Relaxed structures: P21/c Co2Al9(001) on Fm-3m Cu(111)

3 cells of Co2Al9(001) on 20 of Cu(111), with [110] along [1-21]; the film is strained by +0.3% and −3.7% in the plane and +1.2% along its normal. The learned potential PET-MAD placed the film on the substrate, for up to three pairs of terminations. DFT then relaxed up to 6 Å on each side of the interface, with the rest of the substrate held and the rest of the film rigid, and the same atoms of each slab alone.

The interface (81 Al, 18 Co and 120 Cu atoms), relaxed in r2SCAN+rVV10:
219
Lattice="0 8.7432 0 -12.6197 -4.3716 0 0 0 38.4" pbc="T T F"
Cu -11.357 -3.648 7.515
Cu -10.095 -1.462 7.515
Cu -7.571 -1.462 7.515
Cu -5.047 -1.462 7.515
Cu -11.357 0.724 7.515
Cu -8.833 0.724 7.515
Cu -6.309 0.724 7.515
Cu -3.785 0.724 7.515
Cu -1.261 0.724 7.515
Cu -10.095 2.909 7.515
Cu -7.571 2.909 7.515
Cu -5.047 2.909 7.515
Cu -2.523 2.909 7.515
Cu 0.001 2.909 7.515
Cu -8.833 5.095 7.515
Cu -6.309 5.095 7.515
Cu -3.785 5.095 7.515
Cu -1.261 5.095 7.515
Cu -2.523 7.281 7.515
Cu 0.001 7.281 7.515
Cu -10.096 -2.92 9.542
Cu -11.358 -0.734 9.542
Cu -8.834 -0.734 9.542
Cu -6.31 -0.734 9.542
Cu -3.786 -0.734 9.542
Cu -10.096 1.452 9.542
Cu -7.572 1.452 9.542
Cu -5.048 1.452 9.542
Cu -2.524 1.452 9.542
Cu 0 1.452 9.542
Cu -11.358 3.638 9.542
Cu -8.834 3.638 9.542
Cu -6.31 3.638 9.542
Cu -3.786 3.638 9.542
Cu -1.262 3.638 9.542
Cu -7.572 5.824 9.542
Cu -5.048 5.823 9.542
Cu -2.524 5.824 9.542
Cu 0 5.823 9.542
Cu -1.262 8.009 9.542
Cu -12.615 -4.369 11.575
Cu -11.353 -2.184 11.575
Cu -8.829 -2.184 11.575
Cu -6.305 -2.184 11.575
Cu -12.615 0.002 11.575
Cu -10.091 0.002 11.575
Cu -7.567 0.002 11.575
Cu -5.043 0.002 11.575
Cu -2.519 0.002 11.575
Cu -11.353 2.188 11.575
Cu -8.829 2.188 11.575
Cu -6.305 2.188 11.575
Cu -3.781 2.188 11.575
Cu -1.257 2.188 11.575
Cu -10.091 4.374 11.575
Cu -7.567 4.374 11.575
Cu -5.043 4.374 11.575
Cu -2.519 4.374 11.575
Cu -3.781 6.559 11.575
Cu -1.257 6.559 11.575
Cu -11.355 -3.637 13.641
Cu -10.085 -1.465 13.615
Cu -7.554 -1.438 13.645
Cu -11.364 0.73 13.582
Cu -8.849 0.722 13.594
Cu -6.301 0.721 13.629
Cu -3.776 0.724 13.641
Cu -1.274 0.731 13.634
Cu -12.618 2.932 13.635
Cu -10.106 2.932 13.629
Cu -7.585 2.917 13.594
Cu -5.037 2.909 13.605
Cu -2.528 2.904 13.627
Cu -0.019 2.909 13.613
Cu -8.823 5.11 13.636
Cu -6.304 5.126 13.596
Cu -3.791 5.105 13.626
Cu -1.27 5.091 13.63
Cu -5.054 -1.431 13.662
Cu -2.531 7.292 13.651
Cu -11.367 -0.748 15.585
Cu -7.602 1.427 15.583
Cu -12.58 1.456 15.616
Cu -10.125 1.454 15.616
Cu -6.308 3.666 15.55
Cu -10.067 -2.917 15.694
Cu -8.827 -0.717 15.666
Cu -2.542 1.448 15.749
Cu -0.028 1.45 15.665
Cu -5.037 1.456 15.659
Cu -1.288 3.616 15.698
Cu -11.322 3.677 15.741
Cu -8.827 3.666 15.676
Cu -3.756 3.651 15.664
Cu -2.508 5.814 15.668
Cu -7.515 5.872 15.68
Cu -5.046 5.876 15.664
Cu -1.255 8.039 15.69
Cu -6.311 -0.697 15.839
Cu -3.793 -0.706 15.75
Cu -6.421 2.228 17.506
Cu -11.409 -2.199 17.633
Cu -8.88 2.136 17.596
Cu -5.066 4.38 17.573
Cu -0.012 4.351 17.631
Cu -1.126 6.536 17.599
Cu -8.736 -2.135 17.696
Cu -10.169 -0.047 17.653
Cu -7.513 4.404 17.664
Cu -3.728 6.493 17.711
Cu -11.273 2.25 17.768
Cu -3.866 2.296 17.774
Cu -12.538 4.371 17.784
Cu -2.509 -0.114 17.891
Cu -7.631 0.062 17.879
Cu -1.37 2.116 17.876
Cu -2.486 4.405 17.866
Cu -6.193 -2.1 18.044
Cu -5.1 0.166 17.959
Cu -9.983 4.461 17.985
Al -10.111 -2.094 19.7
Al -5.719 2.337 19.734
Al -0.079 2.971 19.728
Al -8.398 3.101 19.678
Al -4.353 -1.268 19.826
Al -9.316 0.615 19.819
Al -12.018 1.194 19.763
Al -3.404 1.196 19.829
Al -7.704 5.68 19.798
Al -1.906 6.483 19.791
Al -0.922 0.441 19.926
Al -5.103 4.993 19.875
Al -6.83 -0.454 20.212
Al -11.07 3.789 20.166
Al -2.677 3.767 20.297
Co -11.039 -0.483 21.23
Co -6.814 3.919 21.246
Co -2.636 -0.502 21.318
Al -7.58 1.726 21.838
Al -11.781 -2.692 21.862
Al -4.761 0.376 21.939
Al -8.98 4.674 21.874
Al -0.562 4.656 21.912
Al -3.45 6.073 21.945
Al -8.937 -1.286 22.009
Al -10.399 1.702 22.049
Al -0.523 7.404 22.023
Al -1.944 1.696 22.11
Al -4.739 3.107 22.099
Al -6.196 6.104 22.085
Co -6.851 -0.423 22.689
Co -11.043 3.913 22.68
Co -2.635 3.922 22.73
Al -11.034 -0.437 23.704
Al -2.614 -0.433 23.742
Al -6.839 3.96 23.718
Al -10.172 -3.037 24.123
Al -5.162 -1.209 24.112
Al -8.554 0.628 24.091
Al -0.125 0.616 24.103
Al -5.981 1.347 24.139
Al -9.368 3.155 24.105
Al -0.95 3.162 24.138
Al -1.761 5.709 24.138
Al -4.346 4.983 24.151
Al -7.697 -1.961 24.458
Al -11.9 2.405 24.46
Al -3.479 2.393 24.476
Co -11.87 -1.951 25.519
Co -7.664 2.42 25.519
Co -3.457 6.792 25.519
Al -9.776 -1.044 26.091
Al -12.551 0.293 26.071
Al -4.138 0.293 26.071
Al -5.57 3.327 26.091
Al -8.345 4.664 26.071
Al -1.363 7.699 26.091
Al -6.92 0.276 26.388
Al -9.746 1.698 26.402
Al -1.333 1.698 26.402
Al -11.127 4.647 26.388
Al -2.714 4.647 26.388
Al -5.54 6.07 26.402
Co -7.699 -1.909 26.953
Co -11.906 2.463 26.953
Co -3.493 2.463 26.953
Al -11.974 -1.921 27.989
Al -7.767 2.451 27.989
Al -3.561 6.822 27.989
Al -9.488 -2.729 28.24
Al -5.282 1.642 28.24
Al -1.075 6.014 28.24
Al -8.692 -0.131 28.419
Al -11.232 0.701 28.404
Al -2.819 0.702 28.404
Al -4.486 4.241 28.419
Al -7.025 5.073 28.404
Al -0.279 8.612 28.419
Al -6.146 -1.049 28.667
Al -10.353 3.323 28.667
Al -1.94 3.323 28.667
Co -10.484 -1.055 29.754
Co -6.277 3.316 29.754
Co -2.071 7.688 29.754
Al -10.932 -3.289 30.485
Al -6.726 1.082 30.485
Al -2.519 5.454 30.485
Al -12.582 -0.838 30.624
Al -4.169 -0.838 30.624
Al -8.375 3.534 30.624
Al -8.522 -1.56 30.815
Al -4.315 2.812 30.815
Al -0.108 7.183 30.815
Al -10.119 1.014 30.861
Al -1.706 1.014 30.861
Al -5.913 5.386 30.861
Co -6.344 -1.129 30.982
Co -10.55 3.243 30.982
Co -2.137 3.243 30.982

The strained slab of P21/c Co2Al9(001) alone (81 Al and 18 Co atoms), relaxed in r2SCAN+rVV10:
99
Lattice="0 8.7432 0 -12.6197 -4.3716 0 0 0 25.6" pbc="T T F"
Al -10.114 -2.294 7.188
Al -4.387 -1.392 7.158
Al -11.893 1.326 7.199
Al -3.481 1.326 7.199
Al -5.905 2.079 7.189
Al -8.595 2.978 7.16
Al -0.182 2.98 7.159
Al -7.689 5.697 7.2
Al -1.697 6.45 7.189
Al -9.234 0.492 7.314
Al -0.822 0.494 7.314
Al -5.029 4.865 7.314
Al -6.831 -0.51 7.752
Al -11.039 3.862 7.753
Al -2.626 3.862 7.753
Co -11.029 -0.494 8.51
Co -2.615 -0.493 8.509
Co -6.822 3.878 8.509
Al -11.802 -2.667 9.327
Al -4.738 0.322 9.335
Al -7.595 1.704 9.327
Al -8.944 4.693 9.336
Al -0.531 4.694 9.335
Al -3.389 6.076 9.327
Al -8.939 -1.322 9.47
Al -10.35 1.695 9.505
Al -1.937 1.695 9.505
Al -4.733 3.05 9.471
Al -6.144 6.066 9.506
Al -0.526 7.422 9.471
Co -6.839 -0.453 10.178
Co -11.045 3.918 10.179
Co -2.632 3.918 10.178
Al -11.023 -0.445 11.105
Al -2.611 -0.444 11.105
Al -6.817 3.927 11.105
Al -8.552 0.614 11.55
Al -10.171 -3.035 11.571
Al -5.141 -1.202 11.558
Al -0.139 0.614 11.55
Al -5.964 1.336 11.571
Al -9.348 3.17 11.559
Al -0.935 3.17 11.558
Al -4.346 4.985 11.55
Al -1.758 5.708 11.571
Al -7.674 -1.971 11.892
Al -11.88 2.401 11.893
Al -3.467 2.401 11.892
Co -11.859 -1.951 12.953
Co -7.653 2.42 12.953
Co -3.446 6.792 12.953
Al -9.765 -1.044 13.524
Al -12.54 0.292 13.505
Al -4.127 0.292 13.505
Al -5.559 3.327 13.524
Al -8.334 4.664 13.505
Al -1.352 7.699 13.524
Al -6.909 0.276 13.822
Al -9.735 1.698 13.836
Al -1.322 1.698 13.836
Al -11.116 4.647 13.822
Al -2.703 4.647 13.822
Al -5.529 6.07 13.836
Co -7.688 -1.909 14.386
Co -11.895 2.463 14.386
Co -3.481 2.462 14.386
Al -11.963 -1.921 15.423
Al -7.756 2.45 15.423
Al -3.549 6.822 15.423
Al -9.477 -2.729 15.674
Al -5.271 1.642 15.674
Al -1.064 6.014 15.674
Al -11.221 0.701 15.837
Al -2.808 0.701 15.837
Al -7.014 5.073 15.837
Al -8.681 -0.131 15.852
Al -4.475 4.24 15.852
Al -0.268 8.612 15.852
Al -6.135 -1.049 16.101
Al -10.342 3.323 16.101
Al -1.929 3.323 16.101
Co -10.473 -1.055 17.188
Co -6.266 3.316 17.188
Co -2.06 7.688 17.188
Al -10.921 -3.289 17.919
Al -6.715 1.082 17.919
Al -2.508 5.454 17.919
Al -12.571 -0.838 18.057
Al -4.158 -0.838 18.057
Al -8.364 3.534 18.057
Al -8.511 -1.56 18.248
Al -4.304 2.812 18.248
Al -0.097 7.183 18.248
Al -10.108 1.014 18.294
Al -1.695 1.014 18.294
Al -5.902 5.386 18.294
Co -6.333 -1.129 18.416
Co -10.539 3.242 18.416
Co -2.126 3.242 18.416

The interface (81 Al, 18 Co and 120 Cu atoms), relaxed in r2SCAN+rVV10:
219
Lattice="0 8.7432 0 -12.6197 -4.3716 0 0 0 38.4" pbc="T T F"
Cu -11.357 -3.648 7.609
Cu -10.095 -1.462 7.609
Cu -7.571 -1.462 7.609
Cu -5.047 -1.462 7.609
Cu -11.357 0.724 7.609
Cu -8.833 0.724 7.609
Cu -6.309 0.724 7.609
Cu -3.785 0.724 7.609
Cu -1.261 0.724 7.609
Cu -10.095 2.909 7.609
Cu -7.571 2.909 7.609
Cu -5.047 2.909 7.609
Cu -2.523 2.909 7.609
Cu 0.001 2.909 7.609
Cu -8.833 5.095 7.609
Cu -6.309 5.095 7.609
Cu -3.785 5.095 7.609
Cu -1.261 5.095 7.609
Cu -2.523 7.281 7.609
Cu 0.001 7.281 7.609
Cu -10.096 -2.92 9.637
Cu -11.358 -0.734 9.637
Cu -8.834 -0.734 9.637
Cu -6.31 -0.734 9.637
Cu -3.786 -0.734 9.637
Cu -10.096 1.452 9.637
Cu -7.572 1.452 9.637
Cu -5.048 1.452 9.637
Cu -2.524 1.452 9.637
Cu 0 1.452 9.637
Cu -11.358 3.638 9.637
Cu -8.834 3.638 9.637
Cu -6.31 3.638 9.637
Cu -3.786 3.638 9.637
Cu -1.262 3.638 9.637
Cu -7.572 5.824 9.637
Cu -5.048 5.823 9.637
Cu -2.524 5.824 9.637
Cu 0 5.823 9.637
Cu -1.262 8.009 9.637
Cu -12.615 -4.369 11.669
Cu -11.353 -2.184 11.669
Cu -8.829 -2.184 11.669
Cu -6.305 -2.184 11.669
Cu -12.615 0.002 11.669
Cu -10.091 0.002 11.669
Cu -7.567 0.002 11.669
Cu -5.043 0.002 11.669
Cu -2.519 0.002 11.669
Cu -11.353 2.188 11.669
Cu -8.829 2.188 11.669
Cu -6.305 2.188 11.669
Cu -3.781 2.188 11.669
Cu -1.257 2.188 11.669
Cu -10.091 4.374 11.669
Cu -7.567 4.374 11.669
Cu -5.043 4.374 11.669
Cu -2.519 4.374 11.669
Cu -3.781 6.559 11.669
Cu -1.257 6.559 11.669
Cu -11.373 -3.635 13.72
Cu -10.1 -1.459 13.715
Cu -7.548 -1.476 13.685
Cu -5.039 -1.456 13.706
Cu -11.346 0.727 13.708
Cu -8.809 0.74 13.704
Cu -6.311 0.741 13.745
Cu -3.785 0.74 13.73
Cu -1.257 0.743 13.711
Cu -12.614 2.904 13.697
Cu -10.088 2.929 13.705
Cu -5.048 2.91 13.744
Cu -2.516 2.933 13.719
Cu -0.007 2.931 13.735
Cu -8.846 5.098 13.716
Cu -6.287 5.084 13.717
Cu -3.779 5.101 13.724
Cu -1.271 5.102 13.736
Cu -2.526 7.283 13.715
Cu -7.572 2.924 13.757
Cu -8.768 -0.739 15.666
Cu -6.305 -0.745 15.738
Cu -3.773 -0.728 15.745
Cu -12.6 1.44 15.741
Cu -10.048 1.483 15.706
Cu -2.481 1.517 15.739
Cu -11.365 3.642 15.736
Cu -7.554 5.773 15.702
Cu -1.243 8.023 15.701
Cu -12.598 -2.859 15.804
Cu -10.13 -2.912 15.771
Cu -11.336 -0.732 15.782
Cu -5.041 1.469 15.821
Cu -8.856 3.649 15.811
Cu -6.298 3.63 15.836
Cu -3.769 3.66 15.774
Cu -1.265 3.672 15.838
Cu -2.54 5.833 15.816
Cu -5.015 5.85 15.771
Cu -7.542 1.49 15.859
Cu -8.784 -2.198 17.649
Cu -9.925 0.025 17.621
Cu -0.02 0.045 17.734
Cu -2.519 0.105 17.666
Cu -11.286 2.144 17.736
Cu -1.25 6.576 17.739
Cu -5.077 -0.07 17.756
Cu -12.56 -0.003 17.832
Cu -7.505 0.007 17.849
Cu -3.701 2.204 17.805
Cu -5 4.427 17.789
Cu -6.333 6.472 17.762
Cu -8.79 2.228 17.941
Cu -7.629 4.329 17.872
Cu -10.194 4.405 17.863
Cu -1.089 2.228 17.965
Cu -2.53 4.39 17.995
Cu -3.762 6.67 17.984
Cu -6.242 2.215 18.204
Cu -11.157 -2.021 18.347
Co -12.458 2.971 19.648
Co -8.928 -0.94 19.745
Al -10.943 0.348 19.706
Al -4.535 0.972 19.813
Al -8.966 5.493 19.82
Al -2.082 7.903 19.772
Al -6.434 -1.163 19.882
Co -4.495 3.259 19.861
Al -6.295 4.716 19.885
Al -0.961 5.309 19.87
Al -12.302 -3.425 20.03
Al -10.251 2.953 19.997
Al -7.985 1.181 20.056
Al -2.236 2.704 20.063
Al -3.659 5.412 20.138
Co -12.614 -1.103 20.655
Co -8.187 3.466 20.74
Co -4.166 -1.091 20.814
Al -10.546 -1.719 21.576
Al -6.226 2.587 21.632
Al -12.495 3.362 21.928
Al -8.18 -0.874 21.977
Al -3.941 3.504 22.109
Al -5.732 0.06 22.247
Al -3.167 0.746 22.161
Al -11.643 0.773 22.194
Al -9.999 4.469 22.222
Al -2.459 6.866 22.213
Al -1.51 4.358 22.264
Al -7.443 5.107 22.294
Al -0.619 1.837 22.535
Al -9.03 1.969 22.563
Al -5.024 6.212 22.578
Co -9.143 -2.471 23.574
Co -4.909 1.844 23.61
Co -0.709 6.194 23.635
Al -9.857 -0.254 24.08
Al -1.393 -0.276 24.113
Al -7.031 -1.633 24.23
Al -2.781 2.621 24.221
Al -11.198 2.722 24.174
Al -5.704 4.038 24.153
Al -11.206 -3.188 24.395
Al -4.13 -0.334 24.441
Al -7.009 1.169 24.371
Al -2.811 5.411 24.428
Al -12.556 -0.324 24.489
Al -8.417 4.083 24.496
Co -9.131 1.873 25.045
Co -0.718 1.873 25.045
Co -4.925 6.245 25.045
Al -9.222 -2.481 26.105
Al -5.016 1.891 26.105
Al -0.809 6.263 26.105
Al -10.926 0.977 26.369
Al -2.513 0.977 26.369
Al -6.719 5.348 26.369
Al -5.933 -0.76 26.47
Al -8.436 0.111 26.451
Al -0.023 0.111 26.451
Al -10.139 3.612 26.47
Al -1.726 3.612 26.47
Al -4.23 4.483 26.451
Al -11.83 -1.664 26.841
Al -7.623 2.708 26.841
Al -3.417 7.079 26.841
Co -7.696 -1.661 27.804
Co -11.902 2.71 27.804
Co -3.489 2.71 27.804
Al -9.838 -0.917 28.497
Al -4.247 0.519 28.466
Al -5.632 3.454 28.497
Al -8.453 4.891 28.466
Al -0.04 4.891 28.466
Al -1.425 7.826 28.497
Al -9.815 1.852 28.639
Al -1.402 1.852 28.639
Al -5.609 6.223 28.639
Al -11.168 -3.858 28.667
Al -6.962 0.513 28.667
Al -2.755 4.885 28.667
Co -11.927 -1.662 29.43
Co -7.72 2.71 29.43
Co -3.514 7.082 29.43
Al -7.734 -1.642 30.235
Al -11.941 2.73 30.235
Al -3.528 2.73 30.235
Al -5.282 -0.69 30.687
Al -11.032 0.162 30.701
Al -2.619 0.162 30.701
Al -9.488 3.681 30.687
Al -1.075 3.681 30.687
Al -6.825 4.534 30.701
Al -10.144 -2.534 30.76
Al -5.937 1.838 30.76
Al -1.73 6.209 30.76
Al -8.567 0.956 30.866
Al -0.154 0.956 30.866
Al -4.361 5.327 30.866

The strained slab of P21/c Co2Al9(001) alone (81 Al and 18 Co atoms), relaxed in r2SCAN+rVV10:
99
Lattice="0 8.7432 0 -12.6197 -4.3716 0 0 0 25.6" pbc="T T F"
Co -12.296 3.352 7.134
Al -10.159 4.621 7.07
Al -6.814 4.647 7.23
Al -0.124 5.426 7.18
Al -4.714 0.943 7.285
Al -2.015 7.738 7.267
Al -10.294 -0.757 7.358
Al -0.089 1.221 7.447
Al -10.267 2.066 7.534
Al -2.338 3.197 7.494
Co -4.734 3.285 7.491
Al -4.157 5.532 7.545
Al -7.748 1.15 7.612
Al -6.491 -1.399 7.711
Co -8.787 -2.629 8.238
Co -0.048 3.378 8.308
Co -4.115 -1.044 8.368
Co -8.383 3.361 8.356
Al -6.31 2.723 9.32
Al -12.454 3.35 9.405
Al -10.827 -1.908 9.582
Al -8.307 -0.799 9.623
Al -11.552 0.704 9.739
Al -3.231 0.849 9.661
Al -3.944 3.563 9.661
Al -5.771 0.099 9.831
Al -9.945 4.382 9.789
Al -1.502 4.519 9.786
Al -7.409 5.14 9.868
Al -2.486 7.058 9.894
Al -8.989 1.866 10.158
Al -0.773 1.928 10.156
Al -4.976 6.277 10.203
Co -9.125 -2.507 11.166
Co -4.921 1.879 11.193
Co -0.698 6.244 11.189
Al -9.872 -0.286 11.747
Al -1.351 -0.233 11.717
Al -11.18 2.685 11.73
Al -7.015 -1.618 11.83
Al -2.802 2.663 11.833
Al -5.675 4.076 11.751
Al -11.212 -3.254 11.96
Al -12.595 -0.299 12.046
Al -4.12 -0.301 12.018
Al -6.987 1.172 12.015
Al -2.786 5.421 12.013
Al -8.394 4.072 12.087
Co -9.12 1.877 12.643
Co -0.706 1.877 12.643
Co -4.913 6.249 12.643
Al -9.211 -2.477 13.704
Al -5.004 1.895 13.704
Al -0.798 6.266 13.704
Al -8.425 0.115 14.049
Al -0.012 0.115 14.049
Al -10.914 0.981 13.967
Al -2.501 0.981 13.967
Al -4.218 4.487 14.049
Al -6.707 5.352 13.967
Al -5.921 -0.756 14.068
Al -10.127 3.616 14.068
Al -1.714 3.616 14.068
Al -11.818 -1.66 14.439
Al -7.611 2.712 14.439
Al -3.405 7.083 14.439
Co -7.684 -1.657 15.402
Co -11.89 2.714 15.402
Co -3.477 2.714 15.402
Al -9.827 -0.913 16.095
Al -4.235 0.523 16.064
Al -5.62 3.459 16.095
Al -8.442 4.895 16.064
Al -0.029 4.895 16.064
Al -1.413 7.83 16.095
Al -9.804 1.856 16.237
Al -1.391 1.856 16.237
Al -5.597 6.228 16.237
Al -11.157 -3.854 16.265
Al -6.95 0.517 16.265
Al -2.744 4.889 16.265
Co -11.915 -1.658 17.028
Co -7.709 2.714 17.028
Co -3.502 7.086 17.028
Al -7.723 -1.638 17.833
Al -11.929 2.734 17.833
Al -3.516 2.734 17.833
Al -5.27 -0.686 18.285
Al -11.02 0.166 18.299
Al -2.607 0.166 18.299
Al -9.477 3.685 18.285
Al -1.064 3.685 18.285
Al -6.814 4.538 18.299
Al -10.132 -2.53 18.358
Al -5.926 1.842 18.358
Al -1.719 6.213 18.358
Al -8.556 0.96 18.464
Al -0.142 0.96 18.464
Al -4.349 5.331 18.464
